Relaxed structures: R-3c AlF3(10-14) on I4/mmm Na2HgO2(110)

2 cells of AlF3(10-14) on 2 of Na2HgO2(110), with [1-210] along [1-10]; the film is strained by −1.2% and −3.9% in the plane and +0.3% along its normal. The learned potential PET-MAD placed the film on the substrate, for up to three pairs of terminations. DFT then relaxed up to 6 Å on each side of the interface, with the rest of the substrate held and the rest of the film rigid, and the same atoms of each slab alone.

The interface (32 Al, 96 F, 16 Hg, 32 Na and 32 O atoms), relaxed in r2SCAN+rVV10:
208
Lattice="4.7362 0 0 0 13.312 0 0 0 51.84" pbc="T T F"
Hg 0.007 6.655 6.709
Hg 2.376 13.311 6.709
O 2.368 1.974 6.771
Na 0 2.398 6.824
Na 2.371 4.255 6.828
O 0.002 4.679 6.773
O 0 8.63 6.771
Na 2.368 9.054 6.824
Na 0.003 10.911 6.828
O 2.37 11.335 6.773
Hg 0.003 -0.001 9.175
O 4.735 1.984 9.178
Na 2.368 2.349 9.178
Na 0.001 4.306 9.178
O 2.369 4.67 9.182
Hg 2.371 6.655 9.175
O 2.367 8.64 9.178
Na 0 9.005 9.178
Na 2.369 10.962 9.178
O 0.001 11.326 9.182
Hg 2.368 0 11.554
O 2.368 1.995 11.554
Na 0 2.365 11.554
Na 2.368 4.291 11.554
O 0 4.661 11.554
Hg 0 6.656 11.554
O 0 8.651 11.554
Na 2.368 9.021 11.554
Na 0 10.947 11.554
O 2.368 11.317 11.554
Hg 0 0 13.922
O 0 1.995 13.922
Na 2.368 2.365 13.922
Na 0 4.291 13.922
O 2.368 4.661 13.922
Hg 2.368 6.656 13.922
O 2.368 8.651 13.922
Na 0 9.021 13.922
Na 2.368 10.947 13.922
O 0 11.317 13.922
Hg 2.368 0 16.29
O 2.368 1.995 16.29
Na 0 2.365 16.29
Na 2.368 4.291 16.29
O 0 4.661 16.29
Hg 0 6.656 16.29
O 0 8.651 16.29
Na 2.368 9.021 16.29
Na 0 10.947 16.29
O 2.368 11.317 16.29
Hg 0 0 18.658
O 0 1.995 18.658
Na 2.368 2.365 18.658
Na 0 4.291 18.658
O 2.368 4.661 18.658
Hg 2.368 6.656 18.658
O 2.368 8.651 18.658
Na 0 9.021 18.658
Na 2.368 10.947 18.658
O 0 11.317 18.658
O 2.25 1.985 20.975
Na 2.335 4.289 20.966
Na 2.446 9.048 20.972
Na 0.076 11 20.998
O 2.457 11.321 20.95
Hg 2.357 13.307 20.994
Na 4.636 2.376 21.063
O 4.702 4.703 21.112
Hg 0.027 6.663 21.245
O 0.093 8.647 21.278
O 0.193 11.423 23.201
Hg 4.723 0.067 23.318
O 4.423 2.027 23.328
Na 2.15 2.358 23.276
Na 2.535 10.985 23.315
Na 0.201 9.247 23.647
Hg 2.427 6.795 23.77
O 2.855 8.705 24.275
Na 4.709 4.016 24.39
O 2.073 4.905 24.426
F 2.639 12.465 24.865
F 1.491 2.396 25.351
F 4.139 5.937 25.477
F 0.902 9.485 25.625
Al 2.407 8.796 26.148
Al 2.63 5.354 26.188
F 3.349 3.637 26.332
F 1.923 7.037 26.268
F 3.132 10.47 26.283
Al 2.461 12.059 26.494
Al 2.536 2.11 26.636
F 1.96 0.449 26.691
F 1.161 4.809 27.209
F 3.892 8.282 27.202
F 4.089 1.537 27.296
F 1 11.579 27.289
F 3.438 5.606 27.831
F 1.615 8.994 27.865
F 3.494 12.35 27.883
F 1.664 2.443 28.088
F 0.736 6.823 28.73
Al 0.133 8.491 28.724
F 4.286 3.486 28.82
Al 0.167 5.169 28.75
F 4.282 10.177 28.829
F 0.751 0.183 28.908
Al 0.165 1.849 28.917
Al 0.161 11.808 28.882
F 3.416 1.344 29.785
F 1.576 4.68 29.788
F 3.471 8.014 29.79
F 1.625 11.337 29.784
F 3.96 5.433 30.311
F 1.085 8.76 30.312
F 1.032 2.137 30.438
F 3.974 12.127 30.372
Al 2.521 1.644 31.32
F 3.113 3.308 31.322
Al 2.522 4.97 31.32
F 1.935 6.633 31.323
Al 2.521 8.3 31.32
F 3.113 9.964 31.322
Al 2.522 11.626 31.32
F 1.935 13.289 31.323
F 3.953 1.184 32.316
F 1.093 4.512 32.313
F 3.953 7.84 32.316
F 1.093 11.168 32.313
F 1.579 1.968 32.827
F 3.46 5.294 32.823
F 1.579 8.624 32.827
F 3.46 11.95 32.823
Al 0.153 1.505 33.822
F 4.304 3.167 33.825
Al 0.153 4.835 33.822
F 0.745 6.499 33.824
Al 0.153 8.161 33.822
F 4.304 9.824 33.825
Al 0.153 11.491 33.822
F 0.745 13.155 33.824
F 3.461 1.047 34.815
F 1.585 4.375 34.818
F 3.461 7.703 34.815
F 1.585 11.031 34.818
F 1.092 1.829 35.325
F 3.947 5.159 35.329
F 1.092 8.485 35.325
F 3.947 11.815 35.329
Al 2.521 1.37 36.325
F 3.113 3.034 36.326
Al 2.522 4.696 36.324
F 1.935 6.358 36.327
Al 2.521 8.025 36.325
F 3.113 9.69 36.326
Al 2.522 11.352 36.324
F 1.935 13.014 36.327
F 3.953 0.909 37.32
F 1.093 4.238 37.318
F 3.953 7.566 37.32
F 1.093 10.894 37.318
F 1.579 1.694 37.831
F 3.46 5.02 37.827
F 1.579 8.35 37.831
F 3.46 11.676 37.827
Al 0.153 1.23 38.826
F 4.304 2.893 38.829
Al 0.153 4.56 38.827
F 0.745 6.225 38.828
Al 0.153 7.886 38.826
F 4.304 9.549 38.829
Al 0.153 11.216 38.827
F 0.745 12.881 38.828
F 3.427 0.75 39.792
F 1.613 4.078 39.797
F 3.427 7.406 39.792
F 1.613 10.734 39.797
F 1.055 1.532 40.367
F 3.985 4.861 40.364
F 1.055 8.188 40.367
F 3.985 11.517 40.364
Al 2.49 1.045 41.327
F 3.132 2.696 41.31
Al 2.554 4.373 41.33
F 1.911 6.024 41.311
Al 2.49 7.701 41.327
F 3.132 9.352 41.31
Al 2.554 11.029 41.33
F 1.911 12.68 41.311
F 3.917 0.499 42.254
F 1.133 3.83 42.268
F 3.917 7.155 42.254
F 1.133 10.486 42.268
F 1.59 1.323 42.902
F 3.459 4.652 42.903
F 1.59 7.98 42.902
F 3.459 11.308 42.903
F 4.267 2.503 43.711
F 0.79 5.833 43.715
F 4.267 9.159 43.711
F 0.79 12.489 43.715
Al 0.075 0.81 43.754
Al 0.231 4.145 43.765
Al 0.075 7.467 43.754
Al 0.231 10.801 43.765
F 3.942 0.454 45.115
F 3.942 7.11 45.115
F 1.054 3.8 45.157
F 1.054 10.457 45.157

The strained slab of R-3c AlF3(10-14) alone (32 Al and 96 F atoms), relaxed in r2SCAN+rVV10:
128
Lattice="4.7362 0 0 0 13.312 0 0 0 33.6" pbc="T T F"
F 1.524 2.442 6.795
F 3.519 5.755 6.777
F 1.524 9.094 6.796
F 3.52 12.412 6.779
F 1.907 0.371 8.139
Al 2.44 2.067 8.118
F 3.162 3.698 8.139
Al 2.618 5.391 8.112
F 1.904 7.027 8.136
Al 2.44 8.722 8.12
F 3.162 10.353 8.14
Al 2.62 12.047 8.114
F 3.959 1.559 8.967
F 1.101 4.883 8.962
F 3.96 8.213 8.967
F 1.102 11.542 8.965
F 1.56 2.376 9.617
F 3.506 5.702 9.606
F 1.561 9.031 9.62
F 3.505 12.361 9.608
Al 0.129 1.837 10.541
Al 0.196 5.164 10.538
Al 0.129 8.492 10.542
Al 0.196 11.822 10.54
F 0.767 0.185 10.555
F 4.293 3.512 10.553
F 0.767 6.84 10.553
F 4.295 10.169 10.553
F 3.433 1.351 11.502
F 1.629 4.68 11.5
F 3.433 8.002 11.503
F 1.628 11.335 11.501
F 1.072 2.125 12.074
F 3.991 5.452 12.071
F 1.073 8.783 12.073
F 3.993 12.109 12.074
Al 2.531 1.648 13.038
F 3.122 3.313 13.04
Al 2.532 4.974 13.038
F 1.945 6.637 13.041
Al 2.531 8.304 13.038
F 3.122 9.969 13.04
Al 2.532 11.63 13.038
F 1.945 13.293 13.041
F 3.963 1.188 14.034
F 1.103 4.516 14.031
F 3.963 7.844 14.034
F 1.103 11.172 14.031
F 1.589 1.973 14.545
F 3.47 5.299 14.541
F 1.589 8.629 14.545
F 3.47 11.955 14.541
Al 0.163 1.509 15.54
F 4.314 3.172 15.543
Al 0.163 4.839 15.54
F 0.754 6.504 15.542
Al 0.163 8.165 15.54
F 4.314 9.828 15.543
Al 0.163 11.495 15.54
F 0.754 13.16 15.542
F 3.471 1.051 16.534
F 1.595 4.379 16.536
F 3.471 7.707 16.534
F 1.595 11.035 16.536
F 1.102 1.834 17.043
F 3.957 5.163 17.047
F 1.102 8.49 17.043
F 3.957 11.819 17.047
Al 2.531 1.374 18.043
F 3.122 3.038 18.044
Al 2.532 4.7 18.042
F 1.945 6.363 18.045
Al 2.531 8.03 18.043
F 3.122 9.695 18.044
Al 2.531 11.356 18.042
F 1.945 13.019 18.045
F 3.963 0.914 19.039
F 1.103 4.242 19.036
F 3.963 7.57 19.039
F 1.103 10.898 19.036
F 1.589 1.698 19.549
F 3.47 5.025 19.546
F 1.589 8.354 19.549
F 3.47 11.681 19.546
Al 0.163 1.235 20.544
F 4.314 2.898 20.548
Al 0.163 4.565 20.545
F 0.754 6.229 20.547
Al 0.163 7.891 20.544
F 4.314 9.554 20.548
Al 0.163 11.221 20.545
F 0.754 12.885 20.547
F 3.437 0.755 21.511
F 1.623 4.083 21.515
F 3.437 7.411 21.511
F 1.623 10.739 21.515
F 1.065 1.536 22.085
F 3.995 4.866 22.082
F 1.065 8.192 22.085
F 3.995 11.522 22.082
Al 2.5 1.049 23.045
F 3.142 2.701 23.029
Al 2.564 4.378 23.049
F 1.921 6.029 23.029
Al 2.5 7.705 23.045
F 3.142 9.357 23.029
Al 2.564 11.034 23.049
F 1.921 12.685 23.029
F 3.927 0.503 23.972
F 1.143 3.835 23.986
F 3.927 7.159 23.972
F 1.143 10.491 23.986
F 1.6 1.328 24.62
F 3.469 4.657 24.621
F 1.6 7.984 24.62
F 3.469 11.313 24.621
F 4.277 2.507 25.43
F 0.8 5.837 25.433
F 4.277 9.163 25.43
F 0.8 12.493 25.433
Al 0.085 0.815 25.472
Al 0.241 4.149 25.484
Al 0.085 7.471 25.472
Al 0.241 10.806 25.484
F 3.952 0.459 26.833
F 3.952 7.115 26.833
F 1.064 3.805 26.875
F 1.064 10.461 26.875

The interface (32 Al, 96 F, 16 Hg, 32 Na and 32 O atoms), relaxed in r2SCAN+rVV10:
208
Lattice="4.7362 0 0 0 13.312 0 0 0 51.84" pbc="T T F"
O 2.368 1.974 6.641
O 0.002 4.679 6.643
Hg 0.007 6.655 6.579
O 0 8.63 6.641
O 2.37 11.335 6.643
Hg 2.376 13.311 6.579
Na 0 2.398 6.694
Na 2.371 4.255 6.697
Na 2.368 9.054 6.694
Na 0.003 10.911 6.697
Hg 0.003 -0.001 9.045
O 4.735 1.984 9.048
Na 2.368 2.349 9.048
Na 0.001 4.306 9.048
Hg 2.371 6.655 9.045
O 2.367 8.64 9.048
Na 0 9.005 9.048
Na 2.369 10.962 9.048
O 2.369 4.67 9.052
O 0.001 11.326 9.052
Hg 2.368 0 11.424
O 2.368 1.995 11.424
Na 0 2.365 11.424
Na 2.368 4.291 11.424
O 0 4.661 11.424
Hg 0 6.656 11.424
O 0 8.651 11.424
Na 2.368 9.021 11.424
Na 0 10.947 11.424
O 2.368 11.317 11.424
Hg 0 0 13.792
O 0 1.995 13.792
Na 2.368 2.365 13.792
Na 0 4.291 13.792
O 2.368 4.661 13.792
Hg 2.368 6.656 13.792
O 2.368 8.651 13.792
Na 0 9.021 13.792
Na 2.368 10.947 13.792
O 0 11.317 13.792
Hg 2.368 0 16.16
O 2.368 1.995 16.16
Na 0 2.365 16.16
Na 2.368 4.291 16.16
O 0 4.661 16.16
Hg 0 6.656 16.16
O 0 8.651 16.16
Na 2.368 9.021 16.16
Na 0 10.947 16.16
O 2.368 11.317 16.16
Hg 0 0 18.528
O 0 1.995 18.528
Na 2.368 2.365 18.528
Na 0 4.291 18.528
O 2.368 4.661 18.528
Hg 2.368 6.656 18.528
O 2.368 8.651 18.528
Na 0 9.021 18.528
Na 2.368 10.947 18.528
O 0 11.317 18.528
O 2.233 1.955 20.835
Na 2.318 4.247 20.825
Na 2.419 9.004 20.838
Na 4.621 2.33 20.934
Na 0.073 10.946 20.901
O 2.457 11.291 20.853
Hg 2.352 13.28 20.877
O 4.687 4.657 20.965
Hg 0.003 6.613 21.105
O 0.059 8.592 21.147
O 4.381 1.837 23.154
Na 2.113 2.289 23.156
Na 2.519 10.868 23.212
O 0.206 11.237 23.152
Hg 4.71 13.196 23.216
Na 0.113 9.04 23.561
Hg 2.347 6.443 23.73
O 2.781 8.348 24.232
Na 4.625 3.665 24.441
O 1.971 4.543 24.381
F 2.756 12.167 24.912
F 1.426 1.947 25.216
F 4.015 5.556 25.476
F 0.767 9.067 25.564
Al 2.281 8.411 26.098
Al 2.494 4.973 26.151
F 1.795 6.651 26.227
F 3.179 3.234 26.296
F 2.974 10.085 26.254
Al 2.332 11.683 26.474
Al 2.378 1.688 26.576
F 1.743 0.045 26.675
F 3.927 1.123 27.236
F 1.012 4.413 27.155
F 3.756 7.891 27.161
F 0.861 11.17 27.25
F 3.285 5.189 27.801
F 1.47 8.591 27.822
F 3.34 11.959 27.876
F 1.492 2.04 28.014
Al 0.023 4.764 28.71
F 0.591 6.417 28.683
Al 4.731 8.086 28.683
F 4.135 3.082 28.769
F 4.141 9.77 28.794
Al 0.02 11.401 28.847
Al 0.01 1.442 28.868
F 0.606 13.092 28.883
F 3.266 0.934 29.74
F 1.428 4.267 29.746
F 3.329 7.609 29.747
F 1.485 10.929 29.741
F 3.823 5.032 30.275
F 0.939 8.359 30.273
F 3.842 11.718 30.347
F 0.887 1.728 30.384
Al 2.378 1.24 31.276
F 2.969 2.904 31.277
Al 2.378 4.566 31.275
F 1.792 6.229 31.278
Al 2.378 7.896 31.276
F 2.969 9.56 31.277
Al 2.378 11.222 31.275
F 1.792 12.885 31.278
F 3.809 0.78 32.272
F 0.949 4.108 32.269
F 3.809 7.436 32.272
F 0.949 10.764 32.269
F 1.435 1.564 32.782
F 3.317 4.89 32.779
F 1.435 8.22 32.782
F 3.317 11.546 32.779
Al 0.01 1.101 33.778
F 4.16 2.763 33.781
Al 0.009 4.431 33.778
F 0.601 6.095 33.78
Al 0.01 7.757 33.778
F 4.16 9.419 33.781
Al 0.009 11.087 33.778
F 0.601 12.751 33.78
F 3.317 0.643 34.771
F 1.441 3.971 34.774
F 3.317 7.299 34.771
F 1.441 10.627 34.774
F 0.949 1.425 35.281
F 3.803 4.755 35.285
F 0.949 8.081 35.281
F 3.803 11.411 35.285
Al 2.378 0.966 36.28
F 2.969 2.63 36.282
Al 2.378 4.292 36.28
F 1.792 5.954 36.283
Al 2.378 7.622 36.28
F 2.969 9.286 36.282
Al 2.378 10.948 36.28
F 1.792 12.61 36.283
F 3.809 0.505 37.276
F 0.949 3.834 37.273
F 3.809 7.162 37.276
F 0.949 10.489 37.273
F 1.435 1.29 37.787
F 3.317 4.616 37.783
F 1.435 7.946 37.787
F 3.317 11.272 37.783
Al 0.01 0.826 38.782
F 4.16 2.489 38.785
Al 0.009 4.156 38.783
F 0.601 5.821 38.784
Al 0.01 7.482 38.782
F 4.16 9.145 38.785
Al 0.009 10.812 38.783
F 0.601 12.477 38.784
F 1.466 3.668 39.746
F 1.466 10.324 39.746
F 3.301 0.333 39.773
F 3.301 6.989 39.773
F 0.926 1.121 40.319
F 3.834 4.451 40.313
F 0.926 7.778 40.319
F 3.834 11.107 40.313
Al 2.354 0.638 41.298
F 2.986 2.291 41.259
Al 2.398 3.965 41.277
F 1.767 5.621 41.262
Al 2.354 7.294 41.298
F 2.986 8.947 41.259
Al 2.398 10.621 41.277
F 1.767 12.278 41.262
F 0.951 3.424 42.177
F 0.951 10.08 42.177
F 3.754 0.094 42.272
F 3.754 6.75 42.272
F 1.451 0.929 42.865
F 3.264 4.252 42.858
F 1.451 7.585 42.865
F 3.264 10.908 42.858
F 4.057 2.102 43.623
F 4.057 8.758 43.623
Al 4.701 0.443 43.746
Al 0.054 3.72 43.679
F 0.57 5.415 43.67
Al 4.701 7.099 43.746
Al 0.054 10.376 43.679
F 0.57 12.071 43.67
F 0.962 3.331 45.005
F 0.962 9.987 45.005
F 4.146 0.244 45.294
F 4.146 6.9 45.294

The strained slab of R-3c AlF3(10-14) alone (32 Al and 96 F atoms), relaxed in r2SCAN+rVV10:
128
Lattice="4.7362 0 0 0 13.312 0 0 0 33.6" pbc="T T F"
F 1.311 1.973 6.698
F 3.341 5.298 6.697
F 1.304 8.636 6.7
F 3.336 11.962 6.698
Al 2.233 1.598 8.017
F 2.952 3.229 8.035
Al 2.417 4.924 8.014
F 1.7 6.557 8.038
Al 2.229 8.255 8.016
F 2.95 9.885 8.036
Al 2.414 11.582 8.016
F 1.696 13.214 8.032
F 3.751 1.086 8.868
F 0.898 4.417 8.868
F 3.75 7.745 8.865
F 0.893 11.075 8.867
F 1.353 1.903 9.517
F 3.297 5.227 9.513
F 1.353 8.558 9.518
F 3.296 11.884 9.515
Al 4.657 1.367 10.44
Al 4.727 4.692 10.441
Al 4.657 8.021 10.439
Al 4.726 11.351 10.442
F 4.087 3.042 10.452
F 0.559 6.369 10.456
F 4.09 9.699 10.452
F 0.559 13.028 10.454
F 3.225 0.881 11.401
F 1.424 4.208 11.401
F 3.227 7.54 11.405
F 1.422 10.866 11.403
F 0.869 1.658 11.968
F 3.787 4.984 11.973
F 0.866 8.313 11.969
F 3.785 11.645 11.973
Al 2.324 1.183 12.94
F 2.915 2.847 12.942
Al 2.325 4.509 12.94
F 1.738 6.172 12.943
Al 2.324 7.839 12.94
F 2.915 9.503 12.942
Al 2.325 11.165 12.94
F 1.738 12.828 12.943
F 3.756 0.723 13.936
F 0.896 4.051 13.933
F 3.756 7.379 13.936
F 0.896 10.707 13.933
F 1.382 1.507 14.447
F 3.263 4.834 14.443
F 1.382 8.163 14.447
F 3.263 11.489 14.443
Al 4.693 1.044 15.442
F 4.106 2.707 15.445
Al 4.692 4.374 15.443
F 0.547 6.038 15.444
Al 4.693 7.7 15.442
F 4.106 9.363 15.445
Al 4.692 11.03 15.443
F 0.547 12.694 15.444
F 3.264 0.586 16.436
F 1.388 3.914 16.438
F 3.264 7.242 16.436
F 1.388 10.57 16.438
F 0.895 1.368 16.945
F 3.75 4.698 16.949
F 0.895 8.024 16.945
F 3.75 11.354 16.949
Al 2.324 0.909 17.945
F 2.915 2.573 17.946
Al 2.325 4.235 17.944
F 1.738 5.898 17.947
Al 2.324 7.565 17.945
F 2.915 9.229 17.946
Al 2.325 10.891 17.944
F 1.738 12.554 17.947
F 3.756 0.449 18.941
F 0.896 3.777 18.938
F 3.756 7.105 18.941
F 0.896 10.433 18.938
F 3.263 4.559 19.448
F 3.263 11.215 19.448
F 1.382 1.233 19.451
F 1.382 7.889 19.451
Al 4.693 0.77 20.446
F 4.106 2.433 20.45
Al 4.692 4.1 20.447
F 0.547 5.764 20.449
Al 4.693 7.426 20.446
F 4.106 9.088 20.45
Al 4.692 10.756 20.447
F 0.547 12.42 20.449
F 3.247 0.276 21.438
F 1.413 3.611 21.411
F 3.247 6.932 21.438
F 1.413 10.267 21.411
F 0.872 1.065 21.983
F 3.78 4.394 21.977
F 0.872 7.721 21.983
F 3.78 11.05 21.977
F 2.933 2.234 22.924
Al 2.345 3.909 22.941
F 1.713 5.565 22.926
F 2.933 8.89 22.924
Al 2.345 10.565 22.941
F 1.713 12.221 22.926
Al 2.301 0.582 22.962
Al 2.301 7.237 22.962
F 0.897 3.367 23.841
F 0.897 10.023 23.841
F 3.701 0.037 23.936
F 3.701 6.693 23.936
F 1.397 0.872 24.53
F 3.211 4.196 24.522
F 1.397 7.528 24.53
F 3.211 10.852 24.522
F 4.003 2.045 25.287
Al 0.001 3.664 25.344
F 0.517 5.358 25.334
F 4.003 8.701 25.287
Al 0.001 10.32 25.344
F 0.517 12.015 25.334
Al 4.648 0.386 25.41
Al 4.648 7.042 25.41
F 0.909 3.274 26.669
F 0.909 9.93 26.669
F 4.093 0.188 26.958
F 4.093 6.844 26.958

The interface (32 Al, 96 F, 16 Hg, 32 Na and 32 O atoms), relaxed in r2SCAN+rVV10:
208
Lattice="4.7362 0 0 0 13.312 0 0 0 53.76" pbc="T T F"
Hg 0.007 6.655 7.425
Hg 2.376 13.311 7.425
O 2.368 1.974 7.486
Na 0 2.398 7.539
Na 2.371 4.255 7.543
O 0.002 4.679 7.489
O 0 8.63 7.486
Na 2.368 9.054 7.539
Na 0.003 10.911 7.543
O 2.37 11.335 7.489
Hg 0.003 -0.001 9.891
O 4.735 1.984 9.893
Na 2.368 2.349 9.894
Na 0.001 4.306 9.893
O 2.369 4.67 9.898
Hg 2.371 6.655 9.891
O 2.367 8.64 9.893
Na 0 9.005 9.894
Na 2.369 10.962 9.893
O 0.001 11.326 9.898
Hg 2.368 0 12.269
O 2.368 1.995 12.269
Na 0 2.365 12.269
Na 2.368 4.291 12.269
O 0 4.661 12.269
Hg 0 6.656 12.269
O 0 8.651 12.269
Na 2.368 9.021 12.269
Na 0 10.947 12.269
O 2.368 11.317 12.269
Hg 0 0 14.637
O 0 1.995 14.637
Na 2.368 2.365 14.637
Na 0 4.291 14.637
O 2.368 4.661 14.637
Hg 2.368 6.656 14.637
O 2.368 8.651 14.637
Na 0 9.021 14.637
Na 2.368 10.947 14.637
O 0 11.317 14.637
Hg 2.368 0 17.006
O 2.368 1.995 17.006
Na 0 2.365 17.006
Na 2.368 4.291 17.006
O 0 4.661 17.006
Hg 0 6.656 17.006
O 0 8.651 17.006
Na 2.368 9.021 17.006
Na 0 10.947 17.006
O 2.368 11.317 17.006
Hg 0 0 19.374
O 0 1.995 19.374
Na 2.368 2.365 19.374
Na 0 4.291 19.374
O 2.368 4.661 19.374
Hg 2.368 6.656 19.374
O 2.368 8.651 19.374
Na 0 9.021 19.374
Na 2.368 10.947 19.374
O 0 11.317 19.374
Na 0.024 2.389 21.71
O 0.007 8.624 21.673
Na 2.368 9.008 21.698
Na 4.706 11 21.677
O 2.324 11.364 21.664
O 0.003 4.653 21.812
Hg 0.005 6.646 21.756
Hg 2.37 0.005 21.92
Na 2.373 4.339 21.879
O 2.406 1.985 22.159
O 4.598 11.546 23.89
O 2.407 8.717 23.985
Na 4.725 9.137 23.987
Na 2.317 10.949 24.011
O 2.362 4.768 24.205
Hg 2.389 6.755 24.152
Na 0.002 4.529 24.288
Na 2.477 2.53 24.541
Hg 4.723 13.309 24.714
O 0.182 1.81 25.555
F 0.286 8.393 25.978
F 1.916 11.557 26.064
F 0.068 5.695 26.172
F 2.375 2.627 26.666
Al 0.872 1.998 27.229
F 1.439 0.249 27.388
F 0.279 3.67 27.528
F 1.661 6.962 27.54
Al 0.823 8.528 27.541
F 0.408 10.272 27.53
Al 0.925 5.286 27.561
Al 1.213 11.856 27.576
F 4.227 1.45 28.364
F 2.407 4.822 28.408
F 4.164 8.08 28.474
F 2.595 11.364 28.488
F 1.897 8.923 28.938
F 1.808 2.169 29.002
F 4.725 5.651 29.018
F 0.131 12.194 28.985
F 2.77 0.046 29.931
Al 3.288 1.758 29.872
F 3.904 3.428 29.947
Al 3.301 5.067 29.98
F 2.684 6.746 30.016
Al 3.295 8.399 30.009
F 3.958 10.044 30.018
Al 3.418 11.74 30.017
F 1.861 4.6 30.94
F 4.718 1.29 30.954
F 0.017 7.903 30.958
F 1.928 11.252 30.96
F 2.394 2.024 31.475
F 4.246 5.378 31.493
F 2.377 8.727 31.491
F 4.279 12.045 31.519
Al 0.961 1.565 32.469
F 0.375 3.228 32.472
Al 0.961 4.895 32.47
F 1.552 6.559 32.471
Al 0.961 8.221 32.469
F 0.375 9.884 32.472
Al 0.961 11.551 32.47
F 1.552 13.215 32.471
F 4.269 1.107 33.463
F 2.392 4.435 33.466
F 4.269 7.763 33.463
F 2.392 11.091 33.466
F 1.899 1.889 33.973
F 0.018 5.219 33.977
F 1.899 8.546 33.973
F 0.018 11.875 33.977
Al 3.329 1.43 34.972
F 3.92 3.094 34.974
Al 3.329 4.756 34.972
F 2.743 6.419 34.975
Al 3.329 8.086 34.972
F 3.92 9.75 34.974
Al 3.329 11.412 34.972
F 2.743 13.075 34.975
F 0.024 0.97 35.968
F 1.9 4.298 35.965
F 0.024 7.626 35.968
F 1.9 10.954 35.965
F 2.386 1.754 36.479
F 4.268 5.08 36.475
F 2.386 8.41 36.479
F 4.268 11.736 36.475
Al 0.961 1.291 37.474
F 0.375 2.954 37.477
Al 0.961 4.621 37.474
F 1.552 6.285 37.476
Al 0.961 7.947 37.474
F 0.375 9.61 37.477
Al 0.961 11.277 37.474
F 1.552 12.941 37.476
F 4.269 0.833 38.467
F 2.392 4.161 38.47
F 4.269 7.489 38.467
F 2.392 10.817 38.47
F 1.899 1.615 38.977
F 0.018 4.945 38.981
F 1.899 8.271 38.977
F 0.018 11.601 38.981
Al 3.329 1.156 39.977
F 3.92 2.82 39.978
Al 3.329 4.482 39.976
F 2.743 6.145 39.979
Al 3.329 7.812 39.977
F 3.92 9.476 39.978
Al 3.329 11.138 39.976
F 2.743 12.8 39.979
F 0.052 0.672 40.944
F 1.865 4 40.94
F 0.052 7.328 40.944
F 1.865 10.656 40.94
F 2.424 1.456 41.514
F 4.235 4.785 41.513
F 2.424 8.112 41.514
F 4.235 11.441 41.513
Al 0.993 0.966 42.479
F 0.359 2.619 42.459
Al 0.932 4.298 42.476
F 1.578 5.948 42.459
Al 0.993 7.622 42.479
F 0.359 9.275 42.459
Al 0.932 10.954 42.476
F 1.578 12.604 42.459
F 4.305 0.424 43.421
F 2.362 3.749 43.403
F 4.305 7.08 43.421
F 2.362 10.405 43.403
F 0.029 4.577 44.05
F 0.029 11.233 44.05
F 1.893 1.251 44.053
F 1.893 7.907 44.053
Al 3.399 0.738 44.916
F 3.969 2.422 44.858
Al 3.256 4.058 44.905
F 2.709 5.747 44.852
Al 3.399 7.394 44.916
F 3.969 9.078 44.858
Al 3.256 10.714 44.905
F 2.709 12.403 44.852
F 4.2 0.406 46.328
F 2.406 3.717 46.286
F 4.2 7.062 46.328
F 2.406 10.373 46.286
